Relaxed crystal structures

MgSnSe (R-3m), relaxed in r2SCAN+rVV10:
{"group": "R-3m", "cell": {"a": 4.442, "c": 31.32}, "sites": [["Mg", "6c", 0, 0, 0.2026], ["Sn", "6c", 0, 0, 0.3487], ["Se", "6c", 0, 0, 0.1173]]}

MgSnSe (P3m1), relaxed in r2SCAN+rVV10:
{"group": "P3m1", "cell": {"a": 4.384, "c": 10.665}, "sites": [["Sn", "1a", 0, 0, 0], ["Sn", "1b", "1/3", "2/3", 0.0993], ["Mg", "1b", "1/3", "2/3", 0.3665], ["Se", "1c", "2/3", "1/3", 0.4396], ["Mg", "1c", "2/3", "1/3", 0.6788], ["Se", "1a", 0, 0, 0.7459]]}

MgSnSe (P4/nmm), relaxed in r2SCAN+rVV10:
{"group": "P4/nmm", "origin": 2, "cell": {"a": 3.873, "c": 118.457}, "sites": [["Se", "2c", 0.25, 0.25, 0.0115], ["Mg", "2c", 0.75, 0.75, 0.0115], ["Mg", "2c", 0.25, 0.25, 0.0345], ["Se", "2c", 0.75, 0.75, 0.0345], ["Se", "2c", 0.25, 0.25, 0.0574], ["Mg", "2c", 0.75, 0.75, 0.0574], ["Mg", "2c", 0.25, 0.25, 0.0804], ["Se", "2c", 0.75, 0.75, 0.0804], ["Se", "2c", 0.25, 0.25, 0.1034], ["Mg", "2c", 0.75, 0.75, 0.1034], ["Mg", "2c", 0.25, 0.25, 0.1263], ["Se", "2c", 0.75, 0.75, 0.1263], ["Se", "2c", 0.25, 0.25, 0.1493], ["Mg", "2c", 0.75, 0.75, 0.1493], ["Mg", "2c", 0.25, 0.25, 0.1723], ["Se", "2c", 0.75, 0.75, 0.1723], ["Se", "2c", 0.25, 0.25, 0.1953], ["Mg", "2c", 0.75, 0.75, 0.1952], ["Mg", "2c", 0.25, 0.25, 0.2183], ["Se", "2c", 0.75, 0.75, 0.2182], ["Se", "2c", 0.25, 0.25, 0.2413], ["Mg", "2c", 0.75, 0.75, 0.241], ["Mg", "2c", 0.25, 0.25, 0.2646], ["Se", "2c", 0.75, 0.75, 0.2639], ["Se", "2c", 0.25, 0.25, 0.2877], ["Mg", "2c", 0.75, 0.75, 0.2861], ["Sn", "2c", 0.25, 0.25, 0.3184], ["Sn", "2c", 0.75, 0.75, 0.3303], ["Sn", "2c", 0.25, 0.25, 0.3453], ["Sn", "2c", 0.75, 0.75, 0.3592], ["Sn", "2c", 0.25, 0.25, 0.3757], ["Sn", "2c", 0.75, 0.75, 0.3897], ["Sn", "2c", 0.25, 0.25, 0.4041], ["Sn", "2c", 0.75, 0.75, 0.4192], ["Sn", "2c", 0.25, 0.25, 0.434], ["Sn", "2c", 0.75, 0.75, 0.4486], ["Sn", "2c", 0.25, 0.25, 0.4632], ["Sn", "2c", 0.75, 0.75, 0.4779], ["Sn", "2c", 0.25, 0.25, 0.4928]]}

MgSnSe (P4/nmm), relaxed in r2SCAN+rVV10:
{"group": "P4/nmm", "origin": 2, "cell": {"a": 3.924, "c": 120.565}, "sites": [["Se", "2c", 0.25, 0.25, 0.0112], ["Mg", "2c", 0.75, 0.75, 0.0112], ["Mg", "2c", 0.25, 0.25, 0.0336], ["Se", "2c", 0.75, 0.75, 0.0336], ["Se", "2c", 0.25, 0.25, 0.056], ["Mg", "2c", 0.75, 0.75, 0.056], ["Mg", "2c", 0.25, 0.25, 0.0784], ["Se", "2c", 0.75, 0.75, 0.0784], ["Se", "2c", 0.25, 0.25, 0.1008], ["Mg", "2c", 0.75, 0.75, 0.1008], ["Mg", "2c", 0.25, 0.25, 0.1232], ["Se", "2c", 0.75, 0.75, 0.1232], ["Se", "2c", 0.25, 0.25, 0.1456], ["Mg", "2c", 0.75, 0.75, 0.1456], ["Mg", "2c", 0.25, 0.25, 0.168], ["Se", "2c", 0.75, 0.75, 0.168], ["Se", "2c", 0.25, 0.25, 0.1905], ["Mg", "2c", 0.75, 0.75, 0.1904], ["Mg", "2c", 0.25, 0.25, 0.2129], ["Se", "2c", 0.75, 0.75, 0.2128], ["Se", "2c", 0.25, 0.25, 0.2353], ["Mg", "2c", 0.75, 0.75, 0.2351], ["Mg", "2c", 0.25, 0.25, 0.2581], ["Se", "2c", 0.75, 0.75, 0.2574], ["Se", "2c", 0.25, 0.25, 0.2806], ["Mg", "2c", 0.75, 0.75, 0.2792], ["Sn", "2c", 0.75, 0.75, 0.305], ["Sn", "2c", 0.25, 0.25, 0.316], ["Sn", "2c", 0.25, 0.25, 0.3395], ["Sn", "2c", 0.75, 0.75, 0.3475], ["Sn", "2c", 0.75, 0.75, 0.3711], ["Sn", "2c", 0.25, 0.25, 0.379], ["Sn", "2c", 0.25, 0.25, 0.4025], ["Sn", "2c", 0.75, 0.75, 0.4102], ["Sn", "2c", 0.75, 0.75, 0.4337], ["Sn", "2c", 0.25, 0.25, 0.4414], ["Sn", "2c", 0.25, 0.25, 0.4649], ["Sn", "2c", 0.75, 0.75, 0.4726], ["Sn", "2c", 0.75, 0.75, 0.4962]]}

MgSnSe (P3m1), relaxed in r2SCAN+rVV10:
{"group": "P3m1", "cell": {"a": 4.386, "c": 135.938}, "sites": [["Sn", "1a", 0, 0, 0], ["Sn", "1b", "1/3", "2/3", 0.0079], ["Sn", "1b", "1/3", "2/3", 0.0288], ["Sn", "1c", "2/3", "1/3", 0.0368], ["Sn", "1c", "2/3", "1/3", 0.0576], ["Sn", "1a", 0, 0, 0.0656], ["Sn", "1a", 0, 0, 0.0863], ["Sn", "1b", "1/3", "2/3", 0.0942], ["Sn", "1b", "1/3", "2/3", 0.1149], ["Sn", "1c", "2/3", "1/3", 0.1228], ["Sn", "1c", "2/3", "1/3", 0.1435], ["Sn", "1a", 0, 0, 0.1514], ["Sn", "1a", 0, 0, 0.1721], ["Sn", "1b", "1/3", "2/3", 0.18], ["Sn", "1b", "1/3", "2/3", 0.2007], ["Sn", "1c", "2/3", "1/3", 0.2087], ["Sn", "1c", "2/3", "1/3", 0.2293], ["Sn", "1a", 0, 0, 0.2373], ["Sn", "1a", 0, 0, 0.2579], ["Sn", "1b", "1/3", "2/3", 0.266], ["Sn", "1b", "1/3", "2/3", 0.2866], ["Sn", "1c", "2/3", "1/3", 0.2948], ["Sn", "1c", "2/3", "1/3", 0.3154], ["Sn", "1a", 0, 0, 0.3237], ["Sn", "1a", 0, 0, 0.3443], ["Sn", "1b", "1/3", "2/3", 0.3535], ["Mg", "1b", "1/3", "2/3", 0.3748], ["Se", "1c", "2/3", "1/3", 0.3799], ["Mg", "1c", "2/3", "1/3", 0.399], ["Se", "1a", 0, 0, 0.404], ["Mg", "1a", 0, 0, 0.4229], ["Se", "1c", "2/3", "1/3", 0.4279], ["Mg", "1c", "2/3", "1/3", 0.4469], ["Se", "1a", 0, 0, 0.4519], ["Mg", "1a", 0, 0, 0.4709], ["Se", "1c", "2/3", "1/3", 0.4759], ["Mg", "1c", "2/3", "1/3", 0.4948], ["Se", "1a", 0, 0, 0.4998], ["Mg", "1a", 0, 0, 0.5188], ["Se", "1c", "2/3", "1/3", 0.5238], ["Mg", "1c", "2/3", "1/3", 0.5428], ["Se", "1a", 0, 0, 0.5478], ["Mg", "1a", 0, 0, 0.5667], ["Se", "1c", "2/3", "1/3", 0.5717], ["Mg", "1c", "2/3", "1/3", 0.5907], ["Se", "1a", 0, 0, 0.5957], ["Mg", "1a", 0, 0, 0.6147], ["Se", "1c", "2/3", "1/3", 0.6197], ["Mg", "1c", "2/3", "1/3", 0.6386], ["Se", "1a", 0, 0, 0.6436], ["Mg", "1a", 0, 0, 0.6626], ["Se", "1c", "2/3", "1/3", 0.6676], ["Mg", "1c", "2/3", "1/3", 0.6866], ["Se", "1a", 0, 0, 0.6916], ["Mg", "1a", 0, 0, 0.7105], ["Se", "1c", "2/3", "1/3", 0.7155], ["Mg", "1c", "2/3", "1/3", 0.7345], ["Se", "1a", 0, 0, 0.7395], ["Mg", "1a", 0, 0, 0.7585], ["Se", "1c", "2/3", "1/3", 0.7635], ["Mg", "1c", "2/3", "1/3", 0.7824], ["Se", "1a", 0, 0, 0.7874], ["Mg", "1a", 0, 0, 0.8064], ["Se", "1c", "2/3", "1/3", 0.8114], ["Mg", "1c", "2/3", "1/3", 0.8303], ["Se", "1a", 0, 0, 0.8353], ["Mg", "1a", 0, 0, 0.8543], ["Se", "1c", "2/3", "1/3", 0.8593], ["Mg", "1c", "2/3", "1/3", 0.8783], ["Se", "1a", 0, 0, 0.8833], ["Mg", "1a", 0, 0, 0.9022], ["Se", "1c", "2/3", "1/3", 0.9072], ["Mg", "1c", "2/3", "1/3", 0.9262], ["Se", "1a", 0, 0, 0.9312], ["Mg", "1a", 0, 0, 0.9502], ["Se", "1c", "2/3", "1/3", 0.9551], ["Mg", "1c", "2/3", "1/3", 0.974], ["Se", "1a", 0, 0, 0.9792]]}

MgSnSe (Cm), relaxed in r2SCAN+rVV10:
{"group": "Cm", "cell": {"a": 8.044, "b": 153.7, "c": 4.388, "beta": 123.67}, "sites": [["Sn", "2a", 0, 0, 0], ["Sn", "2a", 0.259, 0, 0.7617], ["Sn", "4b", 0.7593, 0.0151, 0.7615], ["Sn", "4b", 0.5004, 0.015, -0.0002], ["Sn", "4b", 0.0001, 0.0302, 0.0003], ["Sn", "4b", 0.2589, 0.03, 0.7617], ["Sn", "4b", 0.7594, 0.0453, 0.7619], ["Sn", "4b", 0.5006, 0.0451, 0.0003], ["Sn", "4b", 0.0002, 0.0605, -0.0002], ["Sn", "4b", 0.2588, 0.06, 0.7613], ["Sn", "4b", 0.7532, 0.0755, 0.758], ["Sn", "4b", 0.495, 0.0751, -0.0058], ["Sn", "4b", 0.034, 0.0894, 0.0373], ["Sn", "4b", 0.2959, 0.0912, 0.8147], ["Se", "4b", 0.8713, 0.1056, 0.7117], ["Mg", "4b", 0.4858, 0.1065, 0.2523], ["Mg", "4b", 0.9932, 0.1135, 0.325], ["Se", "4b", 0.376, 0.1144, 0.6435], ["Se", "4b", 0.8799, 0.1296, 0.2002], ["Mg", "4b", 0.4952, 0.1302, 0.7952], ["Mg", "4b", 0.9947, 0.1372, 0.8146], ["Se", "4b", 0.3791, 0.1374, 0.1792], ["Se", "4b", 0.8808, 0.1532, 0.6953], ["Mg", "4b", 0.4961, 0.1532, 0.3064], ["Mg", "4b", 0.9958, 0.1607, 0.3113], ["Se", "4b", 0.3804, 0.1605, 0.6896], ["Se", "4b", 0.8814, 0.1767, 0.1944], ["Mg", "4b", 0.4968, 0.1764, 0.8098], ["Mg", "4b", 0.9967, 0.184, 0.811], ["Se", "4b", 0.3812, 0.1837, 0.1929], ["Se", "4b", 0.8818, 0.2, 0.6945], ["Mg", "4b", 0.4973, 0.1996, 0.3111], ["Mg", "4b", 0.9973, 0.2073, 0.3115], ["Se", "4b", 0.3818, 0.2069, 0.6942], ["Se", "4b", 0.8821, 0.2233, 0.1948], ["Mg", "4b", 0.4977, 0.2229, 0.8117], ["Mg", "4b", 0.9977, 0.2306, 0.8118], ["Se", "4b", 0.3822, 0.2302, 0.1948], ["Se", "4b", 0.8823, 0.2466, 0.6949], ["Mg", "4b", 0.4978, 0.2461, 0.3119]]}

MgSnSe (Imm2), relaxed in r2SCAN+rVV10:
{"group": "Imm2", "cell": {"a": 4.443, "b": 4.433, "c": 228.846}, "sites": [["Sn", "2a", 0, 0, 0], ["Sn", "2b", 0, 0.5, 0.0076], ["Sn", "2a", 0.5, 0.5, 0.0151], ["Sn", "2b", 0.5, 0, 0.0226], ["Sn", "2a", 0, 0, 0.03], ["Sn", "2b", 0, 0.5, 0.0375], ["Sn", "2a", 0.5, 0.5, 0.0449], ["Sn", "2b", 0.5, 0, 0.0523], ["Sn", "2a", 0, 0, 0.0597], ["Sn", "2b", 0, 0.5, 0.0671], ["Sn", "2a", 0.5, 0.5, 0.0745], ["Sn", "2b", 0.5, 0, 0.0819], ["Sn", "2a", 0, 0, 0.0893], ["Sn", "2b", 0, 0.5, 0.0967], ["Sn", "2a", 0.5, 0.5, 0.1041], ["Sn", "2b", 0.5, 0, 0.1115], ["Sn", "2a", 0, 0, 0.1189], ["Sn", "2b", 0, 0.5, 0.1263], ["Sn", "2a", 0.5, 0.5, 0.1338], ["Sn", "2b", 0.5, 0, 0.1412], ["Sn", "2a", 0, 0, 0.1486], ["Sn", "2b", 0, 0.5, 0.1561], ["Sn", "2a", 0.5, 0.5, 0.1634], ["Sn", "2b", 0.5, 0, 0.171], ["Sn", "2a", 0, 0, 0.1784], ["Sn", "2b", 0, 0.5, 0.1859], ["Mg", "2a", 0.5, 0.5, 0.194], ["Se", "2b", 0.5, 0, 0.2], ["Mg", "2a", 0, 0, 0.2059], ["Se", "2b", 0, 0.5, 0.2118], ["Mg", "2a", 0.5, 0.5, 0.2176], ["Se", "2b", 0.5, 0, 0.2235], ["Mg", "2a", 0, 0, 0.2293], ["Se", "2b", 0, 0.5, 0.2353], ["Mg", "2a", 0.5, 0.5, 0.2411], ["Se", "2b", 0.5, 0, 0.247], ["Mg", "2a", 0, 0, 0.2528], ["Se", "2b", 0, 0.5, 0.2587], ["Mg", "2a", 0.5, 0.5, 0.2645], ["Se", "2b", 0.5, 0, 0.2704], ["Mg", "2a", 0, 0, 0.2762], ["Se", "2b", 0, 0.5, 0.2821], ["Mg", "2a", 0.5, 0.5, 0.288], ["Se", "2b", 0.5, 0, 0.2939], ["Mg", "2a", 0, 0, 0.2997], ["Se", "2b", 0, 0.5, 0.3056], ["Mg", "2a", 0.5, 0.5, 0.3114], ["Se", "2b", 0.5, 0, 0.3173], ["Mg", "2a", 0, 0, 0.3231], ["Se", "2b", 0, 0.5, 0.329], ["Mg", "2a", 0.5, 0.5, 0.3349], ["Se", "2b", 0.5, 0, 0.3408], ["Mg", "2a", 0, 0, 0.3466], ["Se", "2b", 0, 0.5, 0.3525], ["Mg", "2a", 0.5, 0.5, 0.3583], ["Se", "2b", 0.5, 0, 0.3642], ["Mg", "2a", 0, 0, 0.37], ["Se", "2b", 0, 0.5, 0.3759], ["Mg", "2a", 0.5, 0.5, 0.3817], ["Se", "2b", 0.5, 0, 0.3877], ["Mg", "2a", 0, 0, 0.3935], ["Se", "2b", 0, 0.5, 0.3994], ["Mg", "2a", 0.5, 0.5, 0.4052], ["Se", "2b", 0.5, 0, 0.4111], ["Mg", "2a", 0, 0, 0.4169], ["Se", "2b", 0, 0.5, 0.4228], ["Mg", "2a", 0.5, 0.5, 0.4286], ["Se", "2b", 0.5, 0, 0.4346], ["Mg", "2a", 0, 0, 0.4404], ["Se", "2b", 0, 0.5, 0.4463], ["Mg", "2a", 0.5, 0.5, 0.4521], ["Se", "2b", 0.5, 0, 0.458], ["Mg", "2a", 0, 0, 0.4638], ["Se", "2b", 0, 0.5, 0.4697], ["Mg", "2a", 0.5, 0.5, 0.4755], ["Se", "2b", 0.5, 0, 0.4815], ["Mg", "2a", 0, 0, 0.4873], ["Se", "2b", 0, 0.5, 0.4932]]}

MgSe (P63/mmc), no spin, relaxed in r2SCAN+rVV10:
{"group": "P6_3/mmc", "cell": {"a": 4.489, "c": 5.579}, "sites": [["Mg", "2c", "1/3", "2/3", 0.25], ["Se", "2d", "1/3", "2/3", 0.75]]}

MgSnSe (P-3m1), relaxed in r2SCAN+rVV10:
{"group": "P-3m1", "cell": {"a": 4.528, "c": 122.553}, "sites": [["Sn", "2d", "1/3", "2/3", 0.004], ["Sn", "2d", "1/3", "2/3", 0.0271], ["Sn", "2c", 0, 0, 0.0352], ["Sn", "2c", 0, 0, 0.0582], ["Sn", "2d", "2/3", "1/3", 0.0663], ["Sn", "2d", "2/3", "1/3", 0.0893], ["Sn", "2d", "1/3", "2/3", 0.0975], ["Sn", "2d", "1/3", "2/3", 0.1205], ["Sn", "2c", 0, 0, 0.1287], ["Sn", "2c", 0, 0, 0.1517], ["Sn", "2d", "2/3", "1/3", 0.1601], ["Sn", "2d", "2/3", "1/3", 0.1831], ["Sn", "2d", "1/3", "2/3", 0.192], ["Mg", "2d", "1/3", "2/3", 0.218], ["Se", "2d", "2/3", "1/3", 0.2167], ["Se", "2d", "1/3", "2/3", 0.2399], ["Mg", "2d", "2/3", "1/3", 0.2392], ["Mg", "2d", "1/3", "2/3", 0.2626], ["Se", "2d", "2/3", "1/3", 0.2623], ["Se", "2d", "1/3", "2/3", 0.2851], ["Mg", "2d", "2/3", "1/3", 0.2849], ["Mg", "2d", "1/3", "2/3", 0.3077], ["Se", "2d", "2/3", "1/3", 0.3076], ["Se", "2d", "1/3", "2/3", 0.3303], ["Mg", "2d", "2/3", "1/3", 0.3303], ["Mg", "2d", "1/3", "2/3", 0.3529], ["Se", "2d", "2/3", "1/3", 0.3529], ["Se", "2d", "1/3", "2/3", 0.3755], ["Mg", "2d", "2/3", "1/3", 0.3755], ["Mg", "2d", "1/3", "2/3", 0.3982], ["Se", "2d", "2/3", "1/3", 0.3982], ["Se", "2d", "1/3", "2/3", 0.4208], ["Mg", "2d", "2/3", "1/3", 0.4208], ["Mg", "2d", "1/3", "2/3", 0.4434], ["Se", "2d", "2/3", "1/3", 0.4434], ["Se", "2d", "1/3", "2/3", 0.4661], ["Mg", "2d", "2/3", "1/3", 0.4661], ["Mg", "2d", "1/3", "2/3", 0.4887], ["Se", "2d", "2/3", "1/3", 0.4887]]}

MgSnSe (Cm), relaxed in r2SCAN+rVV10:
{"group": "Cm", "cell": {"a": 6.666, "b": 154.143, "c": 4.39, "beta": 89.36}, "sites": [["Sn", "2a", 0, 0, 0], ["Sn", "2a", 0.2591, 0, 0.4967], ["Sn", "4b", 0.7589, 0.015, -0.0034], ["Sn", "4b", 0.4999, 0.0151, 0.4999], ["Sn", "4b", 0.0002, 0.0301, -0.0001], ["Sn", "4b", 0.2592, 0.0301, 0.4967], ["Sn", "4b", 0.7592, 0.0451, -0.0031], ["Sn", "4b", 0.5001, 0.0452, 0.5001], ["Sn", "4b", 0.0008, 0.0601, -0.0007], ["Sn", "4b", 0.2604, 0.0603, 0.4961], ["Sn", "4b", 0.7542, 0.075, -0.0012], ["Sn", "4b", 0.494, 0.0755, 0.5021], ["Sn", "4b", 0.0306, 0.0889, -0.0117], ["Sn", "4b", 0.2835, 0.0915, 0.4833], ["Se", "4b", 0.8052, 0.1035, 0.0241], ["Mg", "4b", 0.5754, 0.1044, 0.5523], ["Se", "4b", 0.3827, 0.1182, 0.792], ["Mg", "4b", 0.9977, 0.1178, 0.8607], ["Mg", "4b", 0.4925, 0.1262, 0.2949], ["Se", "4b", 0.8799, 0.1256, 0.3566], ["Se", "4b", 0.3784, 0.1421, 0.3129], ["Mg", "4b", 0.9925, 0.1415, 0.3305], ["Mg", "4b", 0.4937, 0.1494, 0.8127], ["Se", "4b", 0.8789, 0.1489, 0.8302], ["Se", "4b", 0.379, 0.1653, 0.8177], ["Mg", "4b", 0.9932, 0.1648, 0.8211], ["Mg", "4b", 0.4934, 0.1726, 0.3165], ["Se", "4b", 0.879, 0.1721, 0.3222], ["Se", "4b", 0.379, 0.1885, 0.319], ["Mg", "4b", 0.9933, 0.188, 0.3187], ["Mg", "4b", 0.4934, 0.1958, 0.8176], ["Se", "4b", 0.8791, 0.1954, 0.8201], ["Se", "4b", 0.3791, 0.2117, 0.8193], ["Mg", "4b", 0.9934, 0.2113, 0.8181], ["Mg", "4b", 0.4934, 0.2191, 0.3178], ["Se", "4b", 0.8791, 0.2186, 0.3196], ["Se", "4b", 0.3791, 0.235, 0.3194], ["Mg", "4b", 0.9934, 0.2345, 0.3179], ["Mg", "4b", 0.4934, 0.2423, 0.8179], ["Se", "4b", 0.8791, 0.2418, 0.8194]]}

MgSnSe (Cmcm), relaxed in r2SCAN+rVV10:
{"group": "Cmcm", "cell": {"a": 5.459, "b": 118.441, "c": 5.647}, "sites": [["Sn", "4c", 0, 0.0032, 0.25], ["Sn", "4c", 0.5, 0.0127, 0.25], ["Sn", "4c", 0.5, 0.0164, 0.75], ["Sn", "4c", 0, 0.0253, 0.75], ["Sn", "4c", 0, 0.0305, 0.25], ["Sn", "4c", 0.5, 0.0401, 0.25], ["Sn", "4c", 0.5, 0.0446, 0.75], ["Sn", "4c", 0, 0.0545, 0.75], ["Sn", "4c", 0, 0.0619, 0.25], ["Sn", "4c", 0.5, 0.0754, 0.25], ["Sn", "4c", 0.5, 0.0705, 0.75], ["Sn", "4c", 0, 0.081, 0.75], ["Sn", "4c", 0, 0.088, 0.25], ["Mg", "4c", 0, 0.114, 0.25], ["Mg", "4c", 0.5, 0.1143, 0.75], ["Se", "4c", 0.5, 0.1126, 0.25], ["Se", "4c", 0, 0.1124, 0.75], ["Se", "4c", 0, 0.1362, 0.25], ["Se", "4c", 0.5, 0.1362, 0.75], ["Mg", "4c", 0.5, 0.1354, 0.25], ["Mg", "4c", 0, 0.1355, 0.75], ["Mg", "4c", 0, 0.1589, 0.25], ["Mg", "4c", 0.5, 0.159, 0.75], ["Se", "4c", 0.5, 0.1587, 0.25], ["Se", "4c", 0, 0.1587, 0.75], ["Se", "4c", 0, 0.1816, 0.25], ["Se", "4c", 0.5, 0.1816, 0.75], ["Mg", "4c", 0.5, 0.1815, 0.25], ["Mg", "4c", 0, 0.1815, 0.75], ["Mg", "4c", 0, 0.2044, 0.25], ["Mg", "4c", 0.5, 0.2044, 0.75], ["Se", "4c", 0.5, 0.2044, 0.25], ["Se", "4c", 0, 0.2044, 0.75], ["Se", "4c", 0, 0.2272, 0.25], ["Se", "4c", 0.5, 0.2272, 0.75], ["Mg", "4c", 0.5, 0.2272, 0.25], ["Mg", "4c", 0, 0.2272, 0.75], ["Mg", "4c", 0, 0.25, 0.25], ["Se", "4c", 0.5, 0.25, 0.25]]}

MgSnSe (P4/nmm), relaxed in r2SCAN+rVV10:
{"group": "P4/nmm", "origin": 2, "cell": {"a": 3.887, "c": 72.189}, "sites": [["Mg", "2c", 0.25, 0.25, 0.0188], ["Mg", "2c", 0.25, 0.25, 0.0941], ["Mg", "2c", 0.25, 0.25, 0.1694], ["Mg", "2c", 0.25, 0.25, 0.2453], ["Mg", "2c", 0.25, 0.25, 0.7195], ["Mg", "2c", 0.25, 0.25, 0.7934], ["Mg", "2c", 0.25, 0.25, 0.8684], ["Mg", "2c", 0.25, 0.25, 0.9436], ["Sn", "2c", 0.25, 0.25, 0.3432], ["Sn", "2c", 0.25, 0.25, 0.3889], ["Sn", "2c", 0.25, 0.25, 0.4398], ["Sn", "2c", 0.25, 0.25, 0.4866], ["Sn", "2c", 0.25, 0.25, 0.5359], ["Sn", "2c", 0.25, 0.25, 0.5813], ["Sn", "2c", 0.25, 0.25, 0.6322], ["Sn", "2c", 0.25, 0.25, 0.6755], ["Se", "2c", 0.25, 0.25, 0.0564], ["Se", "2c", 0.25, 0.25, 0.1317], ["Se", "2c", 0.25, 0.25, 0.207], ["Se", "2c", 0.25, 0.25, 0.2831], ["Se", "2c", 0.25, 0.25, 0.7559], ["Se", "2c", 0.25, 0.25, 0.8308], ["Se", "2c", 0.25, 0.25, 0.906], ["Se", "2c", 0.25, 0.25, 0.9812]]}
